Relaxed structures from a DFT study of RuCp2 adsorbed on bare AlN(10-10)

They can include metastable forms and reference structures, such as a clean host or a free molecule. Learned potentials proposed many of the starting structures, and made any amorphous part.

A slab (Al48C10H10N48Ru), relaxed in r2SCAN+rVV10 with the first 48 atoms held:
117
Lattice="10.556 0 0 -4.6852 8.7729 0 0 0 30" pbc="T T F"
N 8.3 0.931 5.001
N 0.482 2.393 5
N 3.22 3.856 5
N 5.958 5.318 5
N -1.861 6.78 5
N 0.877 8.242 5
Al 1.306 0.851 5.201
Al 4.044 2.313 5.201
Al 6.782 3.775 5.202
Al -1.037 5.237 5.201
Al 1.701 6.699 5.201
Al 4.439 8.161 5.201
Al 6.656 0.716 5.763
N 3.024 0.928 5.84
Al -1.162 2.178 5.763
N 5.762 2.39 5.841
Al 1.576 3.64 5.763
N -2.057 3.853 5.841
Al 4.313 5.102 5.763
N 0.681 5.315 5.84
Al -3.505 6.564 5.763
N 3.419 6.777 5.84
Al -0.767 8.026 5.763
N -4.399 8.239 5.84
N 6.92 0.221 7.64
N -0.898 1.683 7.64
N 1.84 3.146 7.64
N 4.577 4.608 7.64
N -3.241 6.07 7.64
N -0.503 7.532 7.64
Al -0.009 0.019 7.68
Al 2.728 1.482 7.68
Al 5.466 2.944 7.681
Al -2.352 4.406 7.681
Al 0.386 5.868 7.68
Al 3.123 7.33 7.68
Al 5.277 0.003 8.512
N 1.644 0.218 8.535
Al 8.015 1.465 8.512
N 4.381 1.681 8.535
Al 0.197 2.927 8.512
N 7.119 3.143 8.536
Al 2.934 4.389 8.512
N -0.699 4.605 8.535
Al 5.673 5.851 8.512
N 2.038 6.067 8.535
Al -2.146 7.314 8.512
N 4.777 7.529 8.535
Al 1.356 0.741 10.333
N 8.299 0.96 10.344
Al 4.106 2.21 10.333
N 0.471 2.41 10.321
N 3.211 3.874 10.322
Al -0.985 5.112 10.334
N 5.935 5.334 10.344
Al 1.776 6.587 10.334
N -1.886 6.789 10.304
N 0.884 8.268 10.304
Al 6.83 3.652 10.359
Al 4.514 8.053 10.358
Al -0.784 8.057 11.121
Al 6.637 0.75 11.19
N 3.01 0.955 11.178
Al -1.157 2.219 11.219
Al 1.557 3.674 11.191
N 8.474 3.868 11.22
Al 4.276 5.121 11.219
N 0.675 5.326 11.152
Al -3.523 6.599 11.19
N 3.42 6.807 11.22
N 5.726 2.409 11.264
N -4.394 8.279 11.265
N -0.475 7.479 12.863
N 6.928 0.209 13.034
Al 2.72 1.497 12.972
N 1.839 3.147 13.001
Al 0.412 5.818 12.97
N -3.235 6.057 13.034
N -0.85 1.684 13.085
Al 8.213 4.369 13.078
N 4.551 4.568 13.084
Al 3.15 7.302 13.078
Al 0.036 0.004 13.153
Al 5.454 2.897 13.152
Al 5.208 0.007 13.67
Al 7.964 1.586 13.659
Al 5.601 5.961 13.659
Al -2.111 7.374 13.67
N -0.708 4.635 13.801
N 2.019 6.091 13.8
N 1.76 0.205 13.885
N 4.328 1.577 13.884
Al 0.175 3.07 13.853
N 7.116 3.121 13.893
Al 2.828 4.487 13.853
N 4.796 7.519 13.893
H -1.227 6.087 15.43
H 1.102 7.327 15.425
Ru 3.35 0.323 15.544
H 0.799 5.095 15.66
C 1.285 4.184 15.947
C -1.055 7.023 15.987
C 0.231 7.709 15.983
C 0.648 2.936 16.112
C 2.676 4.02 16.113
H -0.422 2.816 16.256
H 3.37 4.844 16.259
C 1.642 2.031 16.615
C 2.876 2.69 16.616
H 1.399 1.074 17.047
C -1.859 7.599 17.026
C 0.204 8.701 17.02
H 3.805 2.361 17.052
H 5.697 0.591 17.291
H -2.857 7.296 17.303
C -1.087 8.64 17.623
H 3.244 0.535 18.395

A slab (Al48C10H10N48Ru), relaxed in r2SCAN+rVV10 with the first 48 atoms held:
117
Lattice="10.556 0 0 -4.6852 8.7729 0 0 0 30" pbc="T T F"
N 8.3 0.931 5.001
N 0.482 2.393 5
N 3.22 3.856 5
N 5.958 5.318 5
N -1.861 6.78 5
N 0.877 8.242 5
Al 1.306 0.851 5.201
Al 4.044 2.313 5.201
Al 6.782 3.775 5.202
Al -1.037 5.237 5.201
Al 1.701 6.699 5.201
Al 4.439 8.161 5.201
Al 6.656 0.716 5.763
N 3.024 0.928 5.84
Al -1.162 2.178 5.763
N 5.762 2.39 5.841
Al 1.576 3.64 5.763
N -2.057 3.853 5.841
Al 4.313 5.102 5.763
N 0.681 5.315 5.84
Al -3.505 6.564 5.763
N 3.419 6.777 5.84
Al -0.767 8.026 5.763
N -4.399 8.239 5.84
N 6.92 0.221 7.64
N -0.898 1.683 7.64
N 1.84 3.146 7.64
N 4.577 4.608 7.64
N -3.241 6.07 7.64
N -0.503 7.532 7.64
Al -0.009 0.019 7.68
Al 2.728 1.482 7.68
Al 5.466 2.944 7.681
Al -2.352 4.406 7.681
Al 0.386 5.868 7.68
Al 3.123 7.33 7.68
Al 5.277 0.003 8.512
N 1.644 0.218 8.535
Al 8.015 1.465 8.512
N 4.381 1.681 8.535
Al 0.197 2.927 8.512
N 7.119 3.143 8.536
Al 2.934 4.389 8.512
N -0.699 4.605 8.535
Al 5.673 5.851 8.512
N 2.038 6.067 8.535
Al -2.146 7.314 8.512
N 4.777 7.529 8.535
Al 1.371 0.73 10.342
N 8.274 0.951 10.333
Al 4.104 2.201 10.329
N 0.474 2.409 10.325
Al 6.846 3.654 10.343
N 3.209 3.876 10.32
Al -0.977 5.131 10.341
N 5.95 5.333 10.325
Al 1.761 6.588 10.34
N -1.861 6.813 10.334
Al 4.496 8.053 10.341
N 0.87 8.257 10.316
Al 6.62 0.718 11.223
N 3.031 0.951 11.212
Al 9.369 2.209 11.178
N 5.739 2.397 11.211
Al 1.554 3.687 11.175
N -2.066 3.88 11.211
Al 4.288 5.146 11.175
N 0.662 5.346 11.21
Al -3.516 6.603 11.178
N 3.405 6.81 11.209
Al -0.748 8.058 11.224
N 6.141 8.263 11.212
Al 2.706 1.429 13.014
N 9.662 1.657 13.023
Al 5.524 2.934 13.013
N 1.849 3.108 12.997
N 4.605 4.579 12.997
N -3.219 6.053 13.022
N 6.878 0.196 13.055
Al -2.322 4.38 13.083
Al 0.413 5.856 13.081
Al 3.12 7.301 13.079
N -0.456 7.556 13.059
Al 5.868 8.754 13.083
Al 0.133 3.048 13.638
Al 5.609 5.973 13.638
Al 7.938 1.552 13.668
Al 2.899 4.457 13.708
Al -2.174 7.427 13.667
N 1.65 0.191 13.823
N 7.141 3.123 13.82
N 2.071 6.009 13.817
N 4.358 1.728 13.9
N -0.679 4.598 13.859
N 4.773 7.509 13.858
Al 5.273 0.02 14.111
C 4.131 2.153 15.293
H 3.564 3.193 15.259
H 6.242 2.814 15.847
H 2.941 7.321 15.832
H 2.434 0.738 15.852
H 0.575 6.034 15.862
C 3.369 1.177 16.167
C 5.366 2.268 16.164
C 0.929 6.714 16.62
C 2.19 7.402 16.602
Ru 5.239 0.133 16.727
C 3.727 1.41 17.525
C 4.979 2.095 17.523
C 2.317 8.117 17.824
C 0.286 7.009 17.853
H 3.158 8.725 18.119
H -0.674 6.635 18.173
H 3.17 1.099 18.398
H 5.543 2.397 18.394
C 1.142 7.874 18.596
H 0.926 8.296 19.566

A slab (Al48C10H10N48Ru), relaxed in r2SCAN+rVV10 with the first 48 atoms held:
117
Lattice="10.556 0 0 -4.6852 8.7729 0 0 0 30" pbc="T T F"
N 8.3 0.931 5.001
N 0.482 2.393 5
N 3.22 3.856 5
N 5.958 5.318 5
N -1.861 6.78 5
N 0.877 8.242 5
Al 1.306 0.851 5.201
Al 4.044 2.313 5.201
Al 6.782 3.775 5.202
Al -1.037 5.237 5.201
Al 1.701 6.699 5.201
Al 4.439 8.161 5.201
Al 6.656 0.716 5.763
N 3.024 0.928 5.84
Al -1.162 2.178 5.763
N 5.762 2.39 5.841
Al 1.576 3.64 5.763
N -2.057 3.853 5.841
Al 4.313 5.102 5.763
N 0.681 5.315 5.84
Al -3.505 6.564 5.763
N 3.419 6.777 5.84
Al -0.767 8.026 5.763
N -4.399 8.239 5.84
N 6.92 0.221 7.64
N -0.898 1.683 7.64
N 1.84 3.146 7.64
N 4.577 4.608 7.64
N -3.241 6.07 7.64
N -0.503 7.532 7.64
Al -0.009 0.019 7.68
Al 2.728 1.482 7.68
Al 5.466 2.944 7.681
Al -2.352 4.406 7.681
Al 0.386 5.868 7.68
Al 3.123 7.33 7.68
Al 5.277 0.003 8.512
N 1.644 0.218 8.535
Al 8.015 1.465 8.512
N 4.381 1.681 8.535
Al 0.197 2.927 8.512
N 7.119 3.143 8.536
Al 2.934 4.389 8.512
N -0.699 4.605 8.535
Al 5.673 5.851 8.512
N 2.038 6.067 8.535
Al -2.146 7.314 8.512
N 4.777 7.529 8.535
Al 1.37 0.732 10.347
N 8.288 0.947 10.32
Al 4.108 2.195 10.347
N 0.474 2.411 10.321
Al 6.842 3.663 10.347
N 3.215 3.875 10.322
Al -0.976 5.123 10.343
N 5.953 5.341 10.326
Al 1.761 6.586 10.345
N -1.869 6.797 10.318
Al 4.502 8.042 10.345
N 0.859 8.259 10.328
Al 6.634 0.75 11.171
N 3.014 0.954 11.216
Al -1.181 2.21 11.168
N 5.75 2.417 11.226
Al 1.561 3.675 11.169
N -2.069 3.875 11.216
Al 4.3 5.139 11.175
N 0.669 5.338 11.215
Al -3.511 6.606 11.193
N 3.403 6.8 11.221
Al -0.799 8.054 11.195
N 6.141 8.263 11.212
N 6.929 0.201 13.013
N 9.665 1.657 13.001
N 1.862 3.125 13.005
N 4.594 4.591 13.022
N -3.217 6.06 13.016
N -0.509 7.505 13.03
Al 2.743 1.438 13.088
Al 5.483 2.913 13.104
Al -2.332 4.38 13.083
Al 0.398 5.836 13.081
Al 3.14 7.3 13.096
Al -4.671 8.758 13.084
Al 5.207 0.116 13.637
Al 7.952 1.587 13.64
Al 0.144 3.028 13.633
Al 2.871 4.513 13.642
Al 5.622 5.981 13.649
N 1.642 0.214 13.849
Al -2.207 7.415 13.81
N 4.389 1.662 13.872
N 7.133 3.133 13.876
N -0.679 4.569 13.853
N 2.04 6.053 13.869
N 4.783 7.518 13.863
H -0.744 6.245 15.643
H 7.462 4.993 15.851
C -1.65 6.717 16.008
C -2.907 6.008 16.187
H 3.632 0.027 16.645
C -1.795 8.015 16.634
C 6.746 6.894 16.852
H 5.716 6.685 17.094
C -3.126 8.117 17.121
H 1.129 0.212 17.595
Ru -2.082 6.473 18.123
H 0.364 4.973 18.62
H 8.581 3.667 18.916
C -0.511 5.348 19.129
C -1.751 4.657 19.282
C -0.637 6.63 19.746
H 0.13 7.386 19.797
C -2.648 5.514 19.99
H 6.891 5.282 20.263
C -1.959 6.734 20.276
H -2.366 7.582 20.805

The free adsorbate (C10H10Ru), relaxed in r2SCAN+rVV10:
21
C10H10Ru
Ru 0 0 -0.001
C 1.479 -1.257 -0.994
C 0.22 -1.931 -0.988
C -0.162 -2.142 0.372
C 0.861 -1.598 1.207
C 1.875 -1.051 0.363
H 2.034 -0.959 -1.869
H -0.343 -2.231 -1.858
H -1.064 -2.628 0.709
H 0.867 -1.601 2.285
H 2.782 -0.569 0.692
C -0.856 1.603 -1.206
C 0.164 2.143 -0.365
C -0.224 1.927 0.993
C -1.483 1.253 0.99
C -1.873 1.053 -0.369
H -0.857 1.611 -2.285
H 1.067 2.631 -0.697
H 0.335 2.223 1.866
H -2.042 0.95 1.861
H -2.779 0.572 -0.704
